Relaxed structures from a DFT study of Ga on Si's site next to Sb on Si's site in Si (Fd-3m)

They can include metastable forms, forms that only their symmetry keeps from distorting, and reference structures, such as a clean host or a free molecule. Many lattices were held, and may come from another functional. Learned potentials proposed many of the starting structures, and made any amorphous part.

A supercell with the defect (1 Ga, 1 Sb and 214 Si atoms), relaxed in r2SCAN:
216
Lattice="16.3327 0 0 0 0 16.3327 0 -16.3327 0" pbc="T T T"
Si 0.68 -15.65 0.679
Si 11.568 -15.65 0.68
Si 6.129 -15.65 0.684
Si 3.404 -12.929 0.681
Si 8.847 -12.929 0.68
Si 14.289 -12.93 0.68
Si 0.68 -10.203 0.686
Si 6.125 -10.208 0.681
Si 11.568 -10.209 0.68
Si 3.404 -7.486 0.681
Si 8.846 -7.486 0.681
Si 14.288 -7.491 0.684
Si 0.68 -4.765 0.68
Si 6.125 -4.765 0.681
Si 11.567 -4.765 0.681
Si 3.404 -2.042 0.68
Si 8.843 -2.042 0.685
Si 14.289 -2.041 0.679
Si 4.766 -14.288 2.04
Si 10.209 -14.289 2.04
Si 15.652 -14.289 2.039
Si 2.044 -11.564 2.038
Si 7.486 -11.568 2.041
Si 12.929 -11.569 2.04
Si 4.765 -8.846 2.042
Si 10.208 -8.847 2.041
Si 15.65 -8.849 2.039
Si 2.042 -6.125 2.04
Si 7.486 -6.125 2.041
Si 12.927 -6.127 2.04
Si 4.765 -3.402 2.04
Si 10.204 -3.404 2.038
Si 15.65 -3.403 2.038
Si 2.043 -0.678 2.038
Si 7.489 -0.678 2.038
Si 12.929 -0.68 2.039
Si 3.404 -15.65 3.398
Si 8.843 -15.65 3.398
Si 14.288 -15.65 3.401
Si 0.678 -12.919 3.393
Si 6.125 -12.929 3.403
Si 11.568 -12.929 3.402
Si 3.404 -10.208 3.403
Si 8.846 -10.208 3.402
Si 14.288 -10.205 3.398
Si 0.682 -7.498 3.391
Si 6.125 -7.486 3.402
Si 11.567 -7.486 3.403
Si 3.404 -4.766 3.4
Si 8.846 -4.765 3.402
Si 14.289 -4.765 3.398
Si 0.679 -2.041 3.396
Si 6.138 -2.043 3.39
Si 11.558 -2.039 3.393
Si 2.044 -14.274 4.747
Si 15.648 -6.148 4.739
Si 12.913 -3.405 4.746
Si 4.788 -0.675 4.739
Si 7.487 -14.288 4.761
Si 12.928 -14.289 4.763
Si 4.765 -11.567 4.763
Si 10.208 -11.568 4.762
Si 15.65 -11.559 4.754
Si 2.042 -8.848 4.763
Si 7.486 -8.846 4.763
Si 12.927 -8.848 4.761
Si 4.764 -6.125 4.763
Si 10.206 -6.125 4.762
Si 2.041 -3.401 4.754
Si 7.488 -3.402 4.762
Si 10.198 -0.678 4.753
Si 15.653 -0.681 4.757
Si 11.553 -15.653 6.111
Si 0.667 -15.619 6.1
Si 6.129 -15.65 6.123
Si 3.402 -12.926 6.125
Si 8.846 -12.929 6.124
Si 14.291 -12.916 6.111
Si 0.68 -10.209 6.124
Si 6.125 -10.208 6.124
Si 11.567 -10.208 6.124
Si 3.404 -7.489 6.123
Si 8.846 -7.486 6.124
Si 14.288 -7.491 6.124
Si 0.688 -4.803 6.086
Si 6.127 -4.766 6.123
Si 11.564 -4.764 6.125
Si 3.442 -2.05 6.085
Si 8.847 -2.042 6.123
Si 14.257 -2.029 6.1
Si 15.558 -3.514 7.376
Si 2.154 -0.585 7.373
Si 4.781 -14.274 7.483
Si 10.206 -14.287 7.484
Si 15.637 -14.271 7.479
Si 2.04 -11.569 7.488
Si 7.489 -11.564 7.483
Si 12.927 -11.567 7.484
Si 15.65 -8.85 7.485
Si 4.765 -8.848 7.486
Si 10.204 -8.85 7.483
Si 2.041 -6.134 7.487
Si 7.487 -6.125 7.485
Si 12.913 -6.141 7.483
Si 4.773 -3.401 7.487
Si 10.208 -3.401 7.487
Si 7.489 -0.678 7.484
Si 12.909 -0.665 7.477
Si 8.848 -15.651 8.848
Si 14.239 -15.601 8.811
Si 0.678 -12.93 8.849
Si 6.135 -12.919 8.849
Si 11.546 -12.908 8.849
Si 3.404 -10.209 8.847
Si 8.842 -10.203 8.847
Si 14.289 -10.21 8.848
Si 0.679 -7.493 8.848
Si 6.137 -7.498 8.845
Si 11.558 -7.496 8.85
Si 3.441 -4.803 8.839
Si 8.847 -4.765 8.847
Si 6.132 -2.041 8.848
Si 11.568 -2.04 8.848
Si 3.427 -15.619 8.86
Si 14.257 -4.789 8.861
Sb 0.671 -2.031 8.856
Si 2.048 -14.271 10.223
Si 7.488 -14.289 10.208
Si 12.904 -14.264 10.193
Si 4.773 -11.559 10.21
Si 10.195 -11.555 10.209
Si 15.65 -11.569 10.21
Si 2.043 -8.85 10.21
Si 7.489 -8.849 10.21
Si 12.928 -8.849 10.208
Si 4.788 -6.148 10.212
Si 10.198 -6.134 10.21
Si 15.652 -6.132 10.208
Si 7.489 -3.403 10.21
Si 12.908 -3.41 10.223
Si 4.77 -0.681 10.207
Si 10.209 -0.678 10.209
Si 2.151 -3.514 10.302
Ga 15.502 -0.53 10.358
Si 11.574 -15.653 11.569
Si 0.716 -15.601 11.621
Si 6.126 -15.65 11.572
Si 3.416 -12.916 11.569
Si 8.847 -12.929 11.571
Si 14.291 -12.935 11.569
Si 0.679 -10.21 11.571
Si 6.129 -10.205 11.572
Si 11.568 -10.209 11.571
Si 3.404 -7.491 11.572
Si 8.843 -7.491 11.571
Si 14.288 -7.488 11.572
Si 0.666 -4.789 11.603
Si 6.129 -4.765 11.571
Si 11.554 -4.778 11.569
Si 14.24 -2.08 11.62
Si 3.427 -2.03 11.602
Si 8.848 -2.041 11.571
Si 4.764 -14.289 12.932
Si 10.211 -14.293 12.928
Si 2.043 -11.567 12.933
Si 7.487 -11.569 12.931
Si 12.932 -11.571 12.928
Si 4.766 -8.848 12.933
Si 10.208 -8.847 12.931
Si 15.652 -8.849 12.932
Si 2.044 -6.141 12.947
Si 7.488 -6.127 12.933
Si 12.928 -6.125 12.932
Si 4.781 -3.405 12.947
Si 10.206 -3.403 12.933
Si 7.488 -0.68 12.931
Si 15.667 -14.264 12.956
Si 15.637 -3.41 12.952
Si 2.05 -0.665 12.951
Si 12.905 -0.694 12.955
Si 3.416 -15.653 14.306
Si 8.847 -15.65 14.292
Si 14.291 -15.653 14.286
Si 0.678 -12.908 14.314
Si 6.125 -12.929 14.292
Si 11.57 -12.931 14.29
Si 3.403 -10.208 14.293
Si 8.847 -10.209 14.292
Si 14.289 -10.209 14.292
Si 0.678 -7.496 14.302
Si 6.125 -7.486 14.293
Si 11.568 -7.487 14.292
Si 3.403 -4.764 14.296
Si 8.846 -4.765 14.293
Si 14.291 -4.778 14.306
Si 0.679 -2.04 14.292
Si 6.135 -2.039 14.302
Si 11.547 -2.039 14.313
Si 12.932 -14.293 15.649
Si 2.043 -14.287 15.654
Si 7.487 -14.289 15.651
Si 4.765 -11.568 15.652
Si 10.209 -11.569 15.651
Si 15.651 -11.555 15.666
Si 2.044 -8.85 15.656
Si 7.486 -8.847 15.652
Si 12.928 -8.847 15.652
Si 4.765 -6.125 15.654
Si 10.208 -6.125 15.652
Si 15.65 -6.134 15.662
Si 2.04 -3.401 15.652
Si 7.489 -3.404 15.656
Si 12.927 -3.403 15.654
Si 4.774 -0.678 15.662
Si 10.195 -0.679 15.665
Si 15.651 -0.678 15.651
